Relaxed crystal structures

Na2ZnSe2 (Cmc21), relaxed in r2SCAN+rVV10:
{"group": "Cmc2_1", "cell": {"a": 4.093, "b": 15.79, "c": 6.995}, "sites": [["Na", "4a", 0, 0.3008, 0.44], ["Na", "4a", 0, 0.4615, 0.126], ["Zn", "4a", 0, 0.0889, 0.2728], ["Se", "4a", 0, 0.0584, -0.081], ["Se", "4a", 0, 0.3301, -0.1464]]}

Na2ZnSe2 (I-42d), relaxed in r2SCAN:
{"group": "I-42d", "cell": {"a": 6.348, "c": 11.382}, "sites": [["Na", "8d", 0.654, 0.25, 0.125], ["Zn", "4a", 0, 0, 0], ["Se", "8d", 0.2006, 0.25, 0.125]]}

Li2CdSe2 (P3m1), relaxed in r2SCAN:
{"group": "P3m1", "cell": {"a": 4.253, "c": 6.84}, "sites": [["Li", "1a", 0, 0, 0], ["Li", "1c", "2/3", "1/3", 0.7186], ["Cd", "1b", "1/3", "2/3", 0.4345], ["Se", "1b", "1/3", "2/3", 0.8224], ["Se", "1c", "2/3", "1/3", 0.2886]]}

Li2CdSe2 (R3m), relaxed in r2SCAN:
{"group": "R3m", "cell": {"a": 4.313, "c": 21.25}, "sites": [["Li", "3a", 0, 0, 0.4957], ["Li", "3a", 0, 0, 0.745], ["Cd", "3a", 0, 0, -0.0115], ["Se", "3a", 0, 0, 0.1156], ["Se", "3a", 0, 0, 0.6156]]}

Li2ZnSe2 (R3m), relaxed in r2SCAN:
{"group": "R3m", "cell": {"a": 4.098, "c": 20.865}, "sites": [["Li", "3a", 0, 0, 0], ["Li", "3a", 0, 0, 0.2449], ["Zn", "3a", 0, 0, 0.4938], ["Se", "3a", 0, 0, 0.1224], ["Se", "3a", 0, 0, 0.6147]]}

Li2CdSe2 (R3m), relaxed in r2SCAN+rVV10:
{"group": "R3m", "cell": {"a": 4.292, "c": 21.083}, "sites": [["Li", "3a", 0, 0, 0], ["Li", "3a", 0, 0, 0.2499], ["Cd", "3a", 0, 0, 0.4933], ["Se", "3a", 0, 0, 0.1198], ["Se", "3a", 0, 0, 0.6211]]}
